Relaxed structures from a DFT study of an adlayer of CO on Si-terminated MnP-type RhSi(011) (axes b < a < c)

They can include metastable forms and reference structures, such as a clean host or a free molecule. Learned potentials proposed many of the starting structures, and made any amorphous part.

A slab (C20O20Rh48Si48), relaxed in rev-vdW-DF2 with the first 48 atoms held:
136
Lattice="13.2151 0 0 -5.5688 11.9845 0 0 0 25" pbc="T T F"
Si 12.645 1.027 6
Si 5.431 1.414 6
Si 7.949 4.023 6
Si 0.735 4.41 6
Si 3.253 7.019 6
Si 9.255 7.406 6
Si -1.443 10.016 6
Si 4.559 10.403 6
Rh 10.353 0.718 6.726
Rh 1.421 2.201 6.726
Rh 5.657 3.714 6.726
Rh 9.94 5.197 6.726
Rh 0.961 6.71 6.726
Rh 5.244 8.194 6.726
Rh -3.735 9.707 6.726
Rh 0.548 11.19 6.726
Rh 3.475 0.243 6.992
Rh 7.711 1.756 6.992
Rh -1.221 3.239 6.992
Rh 3.015 4.752 6.992
Rh 7.298 6.235 6.992
Rh -1.681 7.748 6.992
Rh 2.602 9.231 6.992
Rh 6.838 10.744 6.992
Si 3.701 2.543 7.718
Si 9.702 2.93 7.718
Si -0.995 5.539 7.718
Si 5.006 5.926 7.718
Si 7.524 8.535 7.718
Si 0.31 8.922 7.718
Si 2.828 11.531 7.718
Si -4.386 11.918 7.718
Si 0.161 2.173 8.795
Si 6.162 2.559 8.795
Si 8.68 5.169 8.795
Si 1.466 5.556 8.795
Si 3.984 8.165 8.795
Si -3.23 8.552 8.795
Si -0.712 11.161 8.795
Si 5.289 11.548 8.795
Rh 6.848 0.35 9.521
Rh 11.084 1.863 9.521
Rh 2.152 3.346 9.521
Rh 6.388 4.859 9.521
Rh -2.544 6.343 9.521
Rh 1.692 7.856 9.521
Rh 5.975 9.339 9.521
Rh -3.004 10.852 9.521
Rh 7.585 11.942 9.738
Rh 8.434 2.897 9.768
Rh 3.734 5.895 9.752
Rh -0.936 8.924 9.777
Rh 3.355 10.405 9.837
Rh 4.216 1.407 9.887
Rh -0.486 4.405 9.899
Rh 8.031 7.388 9.895
Si 8.25 9.743 10.393
Si 9.147 0.722 10.509
Si 4.455 3.736 10.455
Si -0.24 6.739 10.451
Si 1.915 1.081 10.561
Si 10.413 4.056 10.627
Si 5.702 7.068 10.609
Si 1.057 10.056 10.595
Si 5.703 0.428 11.592
Si 11.734 0.897 11.619
Si 0.982 3.404 11.586
Si 7.151 3.972 11.609
Si 9.494 6.343 11.588
Si 2.383 6.933 11.583
Si 4.814 9.448 11.618
Si -2.276 9.957 11.584
Rh 6.921 10.629 12.187
Rh -1.738 7.615 12.306
Rh 2.998 4.697 12.392
Rh 7.678 1.707 12.469
Rh 0.41 5.654 12.542
Rh 8.934 8.605 12.489
Rh 2.555 9.161 12.467
Rh 5.085 2.672 12.586
Rh 3.521 0.269 12.728
Rh -1.203 3.264 12.709
Rh 4.2 11.608 12.718
Rh 0.735 1.14 12.808
Rh 7.301 6.235 12.779
Rh 4.654 7.274 12.909
Rh -0.135 10.104 12.857
Rh 9.338 4.265 12.962
Si -4.089 10.895 13.138
Si 9.993 1.98 13.223
Si 2.747 2.474 13.238
Si 5.258 4.975 13.216
Si 1.888 11.382 13.223
Si 6.653 8.55 13.251
Si -1.85 5.508 13.437
Si 0.303 7.77 13.63
C -2.924 8.122 13.904
C 6.589 2.283 14.025
C 1.875 5.305 13.974
C 1.984 8.589 14.321
C 4.596 10.926 14.444
C 4.115 0.485 14.492
C 0.002 0.738 14.537
C -0.638 3.308 14.497
C 7.584 6.323 14.631
C -0.548 9.95 14.724
C 4.413 7.342 14.819
C 9.008 4.111 14.857
C -3.75 10.809 15.011
C 10.113 1.656 15.09
C 2.55 2.606 15.107
C 5.106 4.663 15.103
O 2.001 5.416 15.141
O -2.92 8.153 15.087
C 6.916 8.982 15.059
C 1.877 11.589 15.129
O 6.615 2.426 15.195
C -1.509 5.978 15.304
C -0.292 7.116 15.428
O 2.228 8.902 15.441
O 4.728 10.547 15.528
O 12.761 0.483 15.568
O 4.475 0.611 15.586
O -0.329 3.354 15.61
O 7.64 6.409 15.783
O -0.685 9.955 15.869
O 8.86 4.005 15.992
O 4.497 7.41 15.967
O 7.187 9.295 16.13
O -3.55 10.807 16.138
O 10.084 1.435 16.213
O 2.426 2.659 16.245
O 4.836 4.467 16.195
O 1.856 11.803 16.25
O -1.968 5.558 16.323
O 0.183 7.321 16.497

A slab (C20O20Rh48Si48), relaxed in rev-vdW-DF2 with the first 48 atoms held:
136
Lattice="13.2151 0 0 -5.5688 11.9845 0 0 0 25" pbc="T T F"
Si 12.645 1.027 6
Si 5.431 1.414 6
Si 7.949 4.023 6
Si 0.735 4.41 6
Si 3.253 7.019 6
Si 9.255 7.406 6
Si -1.443 10.016 6
Si 4.559 10.403 6
Rh 10.353 0.718 6.726
Rh 1.421 2.201 6.726
Rh 5.657 3.714 6.726
Rh 9.94 5.197 6.726
Rh 0.961 6.71 6.726
Rh 5.244 8.194 6.726
Rh -3.735 9.707 6.726
Rh 0.548 11.19 6.726
Rh 3.475 0.243 6.992
Rh 7.711 1.756 6.992
Rh -1.221 3.239 6.992
Rh 3.015 4.752 6.992
Rh 7.298 6.235 6.992
Rh -1.681 7.748 6.992
Rh 2.602 9.231 6.992
Rh 6.838 10.744 6.992
Si 3.701 2.543 7.718
Si 9.702 2.93 7.718
Si -0.995 5.539 7.718
Si 5.006 5.926 7.718
Si 7.524 8.535 7.718
Si 0.31 8.922 7.718
Si 2.828 11.531 7.718
Si -4.386 11.918 7.718
Si 0.161 2.173 8.795
Si 6.162 2.559 8.795
Si 8.68 5.169 8.795
Si 1.466 5.556 8.795
Si 3.984 8.165 8.795
Si -3.23 8.552 8.795
Si -0.712 11.161 8.795
Si 5.289 11.548 8.795
Rh 6.848 0.35 9.521
Rh 11.084 1.863 9.521
Rh 2.152 3.346 9.521
Rh 6.388 4.859 9.521
Rh -2.544 6.343 9.521
Rh 1.692 7.856 9.521
Rh 5.975 9.339 9.521
Rh -3.004 10.852 9.521
Rh 3.74 5.904 9.747
Rh 7.587 11.943 9.736
Rh 8.441 2.886 9.772
Rh -0.95 8.911 9.761
Rh 3.317 10.354 9.831
Rh 4.223 1.419 9.904
Rh -0.482 4.412 9.908
Rh 8.034 7.406 9.907
Si 4.452 3.749 10.449
Si -0.24 6.74 10.446
Si 8.253 9.753 10.423
Si 9.174 0.681 10.572
Si 1.918 1.087 10.573
Si 10.408 4.064 10.607
Si 5.701 7.098 10.632
Si 1.035 10.081 10.609
Si 5.754 0.487 11.597
Si 11.773 0.942 11.627
Si 1.028 3.447 11.587
Si 7.169 4.013 11.592
Si 9.52 6.424 11.586
Si 2.522 7.017 11.587
Si 4.844 9.56 11.622
Si -2.214 10.008 11.595
Rh 6.961 10.691 12.225
Rh 3.035 4.76 12.409
Rh -1.684 7.708 12.383
Rh 7.72 1.775 12.485
Rh 8.969 8.657 12.548
Rh 5.106 2.707 12.585
Rh 0.431 5.666 12.574
Rh 3.563 0.306 12.748
Rh -1.154 3.298 12.74
Rh 0.785 1.195 12.835
Rh 7.327 6.306 12.757
Rh 2.622 9.248 12.765
Rh 9.307 4.282 12.946
Rh -0.055 10.241 12.917
Rh 4.289 11.705 12.854
Rh 4.695 7.328 12.975
Si 2.791 2.523 13.249
Si 5.307 5.019 13.202
Si 0.578 7.96 13.159
Si -4.048 10.949 13.167
Si 10.043 2.044 13.277
Si -1.861 5.523 13.291
Si 6.679 8.625 13.279
Si 1.952 11.523 13.324
C 6.56 2.287 14.025
C 1.958 5.345 13.983
C -2.861 8.207 13.969
C 4.078 0.512 14.537
C -0.57 3.416 14.514
C 0.112 0.864 14.603
C 7.699 6.433 14.59
C 2.706 9.113 14.642
C 4.791 11.148 14.611
C 8.853 4.099 14.802
C -0.438 10.083 14.799
C 4.572 7.294 14.898
C 0.394 7.549 15.014
C -3.744 10.838 15.039
C 2.62 2.707 15.112
C 5.203 4.677 15.076
O 2.075 5.504 15.148
C 6.962 9.038 15.082
C 10.225 1.849 15.155
O 6.546 2.35 15.203
C -2.01 5.644 15.168
O -2.827 8.237 15.152
C 1.978 11.774 15.206
O 4.382 0.633 15.649
O -0.23 3.509 15.618
O -0.281 0.657 15.671
O 7.844 6.534 15.734
O 4.961 10.862 15.719
O 2.613 9.088 15.797
O 8.647 3.994 15.932
O -0.545 10.012 15.945
O 4.71 7.31 16.045
O 0.168 7.279 16.103
O 2.511 2.804 16.25
O 4.993 4.45 16.177
O 7.212 9.322 16.168
O -3.561 10.803 16.169
O 10.297 1.71 16.291
O -2.146 5.659 16.306
O 2.022 11.944 16.337

A slab (C20O20Rh48Si48), relaxed in rev-vdW-DF2 with the first 48 atoms held:
136
Lattice="13.2151 0 0 -5.5688 11.9845 0 0 0 25" pbc="T T F"
Si 12.645 1.027 6
Si 5.431 1.414 6
Si 7.949 4.023 6
Si 0.735 4.41 6
Si 3.253 7.019 6
Si 9.255 7.406 6
Si -1.443 10.016 6
Si 4.559 10.403 6
Rh 10.353 0.718 6.726
Rh 1.421 2.201 6.726
Rh 5.657 3.714 6.726
Rh 9.94 5.197 6.726
Rh 0.961 6.71 6.726
Rh 5.244 8.194 6.726
Rh -3.735 9.707 6.726
Rh 0.548 11.19 6.726
Rh 3.475 0.243 6.992
Rh 7.711 1.756 6.992
Rh -1.221 3.239 6.992
Rh 3.015 4.752 6.992
Rh 7.298 6.235 6.992
Rh -1.681 7.748 6.992
Rh 2.602 9.231 6.992
Rh 6.838 10.744 6.992
Si 3.701 2.543 7.718
Si 9.702 2.93 7.718
Si -0.995 5.539 7.718
Si 5.006 5.926 7.718
Si 7.524 8.535 7.718
Si 0.31 8.922 7.718
Si 2.828 11.531 7.718
Si -4.386 11.918 7.718
Si 0.161 2.173 8.795
Si 6.162 2.559 8.795
Si 8.68 5.169 8.795
Si 1.466 5.556 8.795
Si 3.984 8.165 8.795
Si -3.23 8.552 8.795
Si -0.712 11.161 8.795
Si 5.289 11.548 8.795
Rh 6.848 0.35 9.521
Rh 11.084 1.863 9.521
Rh 2.152 3.346 9.521
Rh 6.388 4.859 9.521
Rh -2.544 6.343 9.521
Rh 1.692 7.856 9.521
Rh 5.975 9.339 9.521
Rh -3.004 10.852 9.521
Rh 7.588 11.947 9.736
Rh 4.182 1.352 9.792
Rh 8.457 2.942 9.763
Rh 3.739 5.874 9.768
Rh -0.928 8.931 9.782
Rh 3.359 10.416 9.829
Rh -0.48 4.405 9.891
Rh 8.023 7.386 9.883
Si -0.232 6.74 10.445
Si 8.25 9.744 10.378
Si 9.126 0.743 10.492
Si 1.921 1.088 10.569
Si 4.472 3.666 10.558
Si 10.438 4.059 10.581
Si 5.694 7.056 10.604
Si 1.052 10.078 10.595
Si 5.662 0.518 11.613
Si 11.732 0.89 11.613
Si 0.997 3.418 11.588
Si 7.028 3.887 11.634
Si 9.459 6.324 11.561
Si 2.367 6.931 11.584
Si 4.783 9.427 11.604
Si -2.299 9.95 11.575
Rh 6.892 10.614 12.157
Rh 7.753 1.63 12.277
Rh -1.77 7.593 12.259
Rh 2.988 4.723 12.449
Rh 2.516 9.174 12.434
Rh 0.376 5.65 12.536
Rh 8.918 8.61 12.477
Rh 3.462 0.272 12.694
Rh -1.218 3.254 12.692
Rh 7.29 6.262 12.741
Rh 4.197 11.581 12.692
Rh 0.719 1.156 12.805
Rh 9.255 4.179 12.828
Rh -0.159 10.099 12.833
Rh 5.113 2.727 12.854
Rh 4.616 7.301 12.904
Si -4.156 10.897 13.129
Si 9.972 1.938 13.192
Si 1.855 11.424 13.199
Si 2.733 2.486 13.269
Si 5.262 5.048 13.307
Si 6.631 8.559 13.258
Si -1.939 5.464 13.361
Si 0.194 7.733 13.675
C -2.906 8.145 13.861
C 1.855 5.366 13.99
C 1.868 8.57 14.274
C 4.597 10.949 14.429
C -0.608 3.377 14.462
C 7.797 6.395 14.543
C 3.738 0.243 14.553
C 0.017 0.815 14.561
C 5.777 2.252 14.581
C 8.665 3.925 14.645
C -0.497 9.954 14.72
C 4.325 7.409 14.8
O -2.84 8.207 15.042
C -4.014 10.652 15.008
C 10.124 1.724 15.075
C 2.67 2.762 15.144
C 6.8 8.886 15.096
C 1.926 11.594 15.092
C 5.3 4.881 15.207
O 1.965 5.544 15.15
C -1.693 5.913 15.243
C -0.476 7.047 15.438
O 2.148 8.903 15.385
O 4.746 10.641 15.534
O 12.792 0.6 15.608
O -0.236 3.455 15.555
O 3.826 0.343 15.703
O 6.085 2.061 15.679
O 8.3 3.776 15.727
O 8.063 6.493 15.664
O 4.358 7.492 15.948
O -0.549 9.968 15.873
O -3.963 10.515 16.143
O 10.141 1.565 16.209
O -2.224 5.466 16.217
O 6.942 9.103 16.214
O 1.997 11.8 16.214
O 2.667 2.988 16.266
O 5.232 4.769 16.344
O -0.035 7.229 16.527

A slab (C20O20Rh48Si48), relaxed in rev-vdW-DF2 with the first 48 atoms held:
136
Lattice="13.2151 0 0 -5.5688 11.9845 0 0 0 25" pbc="T T F"
Si 12.645 1.027 6
Si 5.431 1.414 6
Si 7.949 4.023 6
Si 0.735 4.41 6
Si 3.253 7.019 6
Si 9.255 7.406 6
Si -1.443 10.016 6
Si 4.559 10.403 6
Rh 10.353 0.718 6.726
Rh 1.421 2.201 6.726
Rh 5.657 3.714 6.726
Rh 9.94 5.197 6.726
Rh 0.961 6.71 6.726
Rh 5.244 8.194 6.726
Rh -3.735 9.707 6.726
Rh 0.548 11.19 6.726
Rh 3.475 0.243 6.992
Rh 7.711 1.756 6.992
Rh -1.221 3.239 6.992
Rh 3.015 4.752 6.992
Rh 7.298 6.235 6.992
Rh -1.681 7.748 6.992
Rh 2.602 9.231 6.992
Rh 6.838 10.744 6.992
Si 3.701 2.543 7.718
Si 9.702 2.93 7.718
Si -0.995 5.539 7.718
Si 5.006 5.926 7.718
Si 7.524 8.535 7.718
Si 0.31 8.922 7.718
Si 2.828 11.531 7.718
Si -4.386 11.918 7.718
Si 0.161 2.173 8.795
Si 6.162 2.559 8.795
Si 8.68 5.169 8.795
Si 1.466 5.556 8.795
Si 3.984 8.165 8.795
Si -3.23 8.552 8.795
Si -0.712 11.161 8.795
Si 5.289 11.548 8.795
Rh 6.848 0.35 9.521
Rh 11.084 1.863 9.521
Rh 2.152 3.346 9.521
Rh 6.388 4.859 9.521
Rh -2.544 6.343 9.521
Rh 1.692 7.856 9.521
Rh 5.975 9.339 9.521
Rh -3.004 10.852 9.521
Rh 4.21 1.429 9.842
Rh 8.438 2.891 9.766
Rh 3.756 5.914 9.791
Rh 8.027 7.362 9.826
Rh -0.935 8.926 9.799
Rh 3.368 10.431 9.784
Rh 7.558 11.861 9.805
Rh -0.49 4.405 9.921
Si 4.458 3.734 10.45
Si 9.171 0.727 10.519
Si -0.276 6.737 10.464
Si 1.069 10.089 10.499
Si 1.873 1.086 10.626
Si 10.392 4.1 10.634
Si 5.751 7.09 10.566
Si 8.26 9.675 10.606
Si 5.727 0.496 11.54
Si 11.843 0.978 11.625
Si 0.999 3.42 11.596
Si 7.187 3.972 11.592
Si 9.559 6.58 11.639
Si 2.39 6.906 11.555
Si 4.846 9.514 11.597
Si -2.405 9.898 11.561
Rh 2.472 9.254 12.257
Rh 2.983 4.663 12.421
Rh 3.506 0.215 12.498
Rh 7.694 1.717 12.484
Rh -1.581 7.79 12.489
Rh 5.141 2.679 12.56
Rh 0.431 5.67 12.601
Rh -1.202 3.253 12.741
Rh 7.298 6.241 12.704
Rh 6.934 10.899 12.716
Rh 4.107 11.581 12.723
Rh 4.546 7.252 12.781
Rh -0.166 10.22 12.83
Rh 8.934 8.706 12.867
Rh 9.376 4.292 12.968
Rh 0.91 1.364 13.087
Si 9.976 1.971 13.196
Si 5.239 4.99 13.175
Si 0.777 7.974 13.214
Si 6.572 8.516 13.224
Si 2.956 2.457 13.339
Si -1.861 5.576 13.306
Si -3.971 11.042 13.307
Si 1.834 11.399 13.25
C 1.796 5.112 14.039
C 6.54 2.271 14.057
C -1.134 11.634 14.136
C -1.191 8.929 14.15
C 4.113 10.713 14.423
C 6.653 11.358 14.51
C -0.968 3.236 14.597
C 7.39 6.045 14.569
C 3.945 7.383 14.595
C 9.262 8.101 14.659
C 9.21 4.19 14.888
C 0.863 1.426 15
C 9.904 1.533 15.042
C 5.026 4.836 15.048
C -1.6 5.963 15.131
C 1 8.085 15.062
C 6.502 8.657 15.114
O 6.621 2.395 15.229
C 3.369 2.476 15.177
O 1.8 5.068 15.219
C -3.802 10.83 15.205
C 1.699 11.403 15.157
O -1.552 9.063 15.27
O -1.058 11.8 15.299
O 4.155 10.182 15.452
O 6.525 11.623 15.631
O 7.341 6.006 15.726
O 3.763 7.425 15.735
O -0.993 3.328 15.752
O 9.395 7.753 15.75
O 9.312 4.133 16.036
O 9.68 1.247 16.131
O 0.957 1.486 16.149
O 4.831 4.791 16.175
O -1.303 6.269 16.195
O 1.162 8.215 16.192
O 3.731 2.354 16.256
O 6.514 8.725 16.259
O -3.757 10.673 16.336
O 1.485 11.329 16.278

A slab (C22O22Rh48Si48), relaxed in rev-vdW-DF2 with the first 48 atoms held:
140
Lattice="13.2151 0 0 -5.5688 11.9845 0 0 0 25" pbc="T T F"
Si 12.645 1.027 6
Si 5.431 1.414 6
Si 7.949 4.023 6
Si 0.735 4.41 6
Si 3.253 7.019 6
Si 9.255 7.406 6
Si -1.443 10.016 6
Si 4.559 10.403 6
Rh 10.353 0.718 6.726
Rh 1.421 2.201 6.726
Rh 5.657 3.714 6.726
Rh 9.94 5.197 6.726
Rh 0.961 6.71 6.726
Rh 5.244 8.194 6.726
Rh -3.735 9.707 6.726
Rh 0.548 11.19 6.726
Rh 3.475 0.243 6.992
Rh 7.711 1.756 6.992
Rh -1.221 3.239 6.992
Rh 3.015 4.752 6.992
Rh 7.298 6.235 6.992
Rh -1.681 7.748 6.992
Rh 2.602 9.231 6.992
Rh 6.838 10.744 6.992
Si 3.701 2.543 7.718
Si 9.702 2.93 7.718
Si -0.995 5.539 7.718
Si 5.006 5.926 7.718
Si 7.524 8.535 7.718
Si 0.31 8.922 7.718
Si 2.828 11.531 7.718
Si -4.386 11.918 7.718
Si 0.161 2.173 8.795
Si 6.162 2.559 8.795
Si 8.68 5.169 8.795
Si 1.466 5.556 8.795
Si 3.984 8.165 8.795
Si -3.23 8.552 8.795
Si -0.712 11.161 8.795
Si 5.289 11.548 8.795
Rh 6.848 0.35 9.521
Rh 11.084 1.863 9.521
Rh 2.152 3.346 9.521
Rh 6.388 4.859 9.521
Rh -2.544 6.343 9.521
Rh 1.692 7.856 9.521
Rh 5.975 9.339 9.521
Rh -3.004 10.852 9.521
Rh 8.442 2.878 9.776
Rh 3.733 5.894 9.771
Rh -0.961 8.911 9.755
Rh 3.31 10.351 9.81
Rh 7.59 11.93 9.794
Rh 4.235 1.425 9.94
Rh -0.479 4.412 9.905
Rh 8.044 7.425 9.85
Si -0.262 6.753 10.426
Si 4.442 3.759 10.488
Si 8.272 9.732 10.509
Si 9.178 0.669 10.585
Si 1.929 1.102 10.556
Si 10.408 4.066 10.598
Si 5.706 7.109 10.593
Si 1.033 10.078 10.614
Si 5.756 0.474 11.604
Si 11.74 0.908 11.629
Si 1.04 3.441 11.593
Si 7.124 3.997 11.581
Si 9.556 6.465 11.554
Si 2.442 6.958 11.596
Si 4.825 9.549 11.598
Si -2.204 10.028 11.593
Rh -1.699 7.782 12.424
Rh 6.967 10.614 12.356
Rh 7.707 1.782 12.485
Rh 0.389 5.647 12.508
Rh 7.319 6.299 12.54
Rh 5.039 2.691 12.59
Rh 3.045 4.698 12.584
Rh 0.759 1.192 12.748
Rh -1.194 3.293 12.722
Rh 2.648 9.276 12.721
Rh 3.566 0.303 12.78
Rh 8.857 8.61 12.781
Rh 9.297 4.305 12.879
Rh 4.596 7.213 12.871
Rh -0.02 10.261 12.935
Rh 4.324 11.722 12.889
Si 0.598 7.963 13.139
Si -3.942 11.05 13.181
Si 10.004 2.071 13.288
Si 5.503 5.085 13.267
Si -1.881 5.538 13.262
Si 1.976 11.53 13.319
Si 2.675 2.453 13.391
Si 6.412 8.57 13.4
C 6.613 2.308 14.046
C 1.7 5.187 14.014
C -2.673 8.4 14.04
C 4.411 4.026 14.177
C 8.197 7.046 14.151
C 8.15 10.095 14.174
C -0.751 3.326 14.539
C 4.121 0.465 14.57
C 0.2 0.863 14.596
C 2.901 9.19 14.584
C 8.791 4.318 14.737
C 4.15 6.857 14.744
C 4.878 11.303 14.666
C -0.266 10.129 14.85
C 0.563 7.602 15.005
C -1.945 5.789 15.13
C 10.073 1.965 15.186
O 6.596 2.486 15.205
O 1.627 5.11 15.188
O -2.573 8.654 15.185
C 2.041 11.828 15.195
C 2.82 2.799 15.315
O 8.409 6.922 15.3
C 6.598 8.883 15.337
O 4.015 3.673 15.395
O 7.719 9.825 15.41
O 4.464 0.631 15.658
O -0.088 0.653 15.686
O -0.544 3.415 15.673
O 2.944 9.211 15.74
O 3.892 6.588 15.828
O 5.147 11.148 15.777
O 8.615 4.316 15.874
O -0.23 10.088 16.001
O 0.467 7.367 16.119
O 7.674 0.075 16.314
O 10.065 1.892 16.328
O 2.279 2.456 16.309
O -1.987 5.955 16.262
O 6.072 8.503 16.326
C 6.122 5.176 17.185
C -3.342 10.984 17.19
O -3.534 10.602 18.239
O 6.075 4.949 18.295

A slab (C22O22Rh48Si48), relaxed in rev-vdW-DF2 with the first 48 atoms held:
140
Lattice="13.2151 0 0 -5.5688 11.9845 0 0 0 25" pbc="T T F"
Si 12.645 1.027 6
Si 5.431 1.414 6
Si 7.949 4.023 6
Si 0.735 4.41 6
Si 3.253 7.019 6
Si 9.255 7.406 6
Si -1.443 10.016 6
Si 4.559 10.403 6
Rh 10.353 0.718 6.726
Rh 1.421 2.201 6.726
Rh 5.657 3.714 6.726
Rh 9.94 5.197 6.726
Rh 0.961 6.71 6.726
Rh 5.244 8.194 6.726
Rh -3.735 9.707 6.726
Rh 0.548 11.19 6.726
Rh 3.475 0.243 6.992
Rh 7.711 1.756 6.992
Rh -1.221 3.239 6.992
Rh 3.015 4.752 6.992
Rh 7.298 6.235 6.992
Rh -1.681 7.748 6.992
Rh 2.602 9.231 6.992
Rh 6.838 10.744 6.992
Si 3.701 2.543 7.718
Si 9.702 2.93 7.718
Si -0.995 5.539 7.718
Si 5.006 5.926 7.718
Si 7.524 8.535 7.718
Si 0.31 8.922 7.718
Si 2.828 11.531 7.718
Si -4.386 11.918 7.718
Si 0.161 2.173 8.795
Si 6.162 2.559 8.795
Si 8.68 5.169 8.795
Si 1.466 5.556 8.795
Si 3.984 8.165 8.795
Si -3.23 8.552 8.795
Si -0.712 11.161 8.795
Si 5.289 11.548 8.795
Rh 6.848 0.35 9.521
Rh 11.084 1.863 9.521
Rh 2.152 3.346 9.521
Rh 6.388 4.859 9.521
Rh -2.544 6.343 9.521
Rh 1.692 7.856 9.521
Rh 5.975 9.339 9.521
Rh -3.004 10.852 9.521
Rh 8.438 2.878 9.772
Rh -0.529 4.348 9.793
Rh 3.772 5.948 9.816
Rh -0.954 8.87 9.772
Rh 3.294 10.34 9.793
Rh 7.596 11.94 9.816
Rh 4.231 1.433 9.854
Rh 8.054 7.425 9.854
Si 1.932 1.125 10.521
Si 4.449 3.743 10.506
Si 5.755 7.118 10.521
Si 8.272 9.735 10.506
Si 9.167 0.664 10.577
Si 10.408 4.07 10.602
Si -0.225 6.657 10.577
Si 1.016 10.062 10.602
Si 5.741 0.47 11.557
Si 11.693 0.887 11.614
Si 0.958 3.574 11.581
Si 7.127 3.982 11.572
Si 9.565 6.462 11.557
Si 2.301 6.88 11.614
Si 4.781 9.566 11.581
Si -2.265 9.974 11.572
Rh 3.109 4.574 12.344
Rh 6.932 10.566 12.344
Rh 3.462 0.282 12.535
Rh 7.683 1.793 12.476
Rh 7.285 6.274 12.535
Rh -1.709 7.785 12.476
Rh 0.69 1.133 12.676
Rh -1.214 3.316 12.719
Rh 4.513 7.125 12.676
Rh 2.609 9.308 12.72
Rh 5.015 2.613 12.754
Rh 8.839 8.605 12.754
Rh 9.289 4.322 12.884
Rh 0.474 5.736 12.885
Rh -0.103 10.315 12.884
Rh 4.297 11.728 12.885
Si 9.971 2.08 13.267
Si 2.509 2.498 13.295
Si 5.456 5.054 13.278
Si -1.897 5.547 13.297
Si 0.579 8.072 13.267
Si 6.332 8.49 13.295
Si -3.936 11.046 13.278
Si 1.926 11.539 13.297
C 4.325 1.058 14.141
C 6.672 2.403 14.068
C 4.224 4.083 14.134
C 8.148 7.051 14.141
C -2.72 8.395 14.068
C 8.047 10.075 14.135
C 0.105 0.832 14.507
C 3.929 6.824 14.507
C -0.923 3.255 14.579
C 2.9 9.247 14.579
C 1.013 5.329 14.674
C 4.836 11.321 14.674
C 8.857 4.374 14.764
C -0.535 10.367 14.764
C 9.912 1.932 15.164
O 6.727 2.649 15.217
C 2.635 2.833 15.228
C -1.915 5.828 15.176
C 0.52 7.924 15.164
O -2.665 8.642 15.217
C 6.458 8.825 15.228
C 1.909 11.82 15.176
O 4.517 0.962 15.295
O 3.75 3.781 15.347
O 8.34 6.954 15.295
O 7.573 9.773 15.347
O -0.212 0.635 15.593
O 3.612 6.628 15.593
O -0.834 3.298 15.732
O 2.988 9.29 15.732
O 1.275 5.171 15.785
O 5.098 11.163 15.785
O 8.753 4.422 15.909
O -0.639 10.415 15.909
O 2.074 2.453 16.199
O 5.898 8.445 16.199
O 7.477 0.069 16.296
O 9.776 1.823 16.296
O -1.915 6.061 16.296
O 0.384 7.816 16.296
C 6.032 5.306 16.802
C -3.36 11.301 16.8
O 6.031 5.169 17.926
O -3.361 11.164 17.925
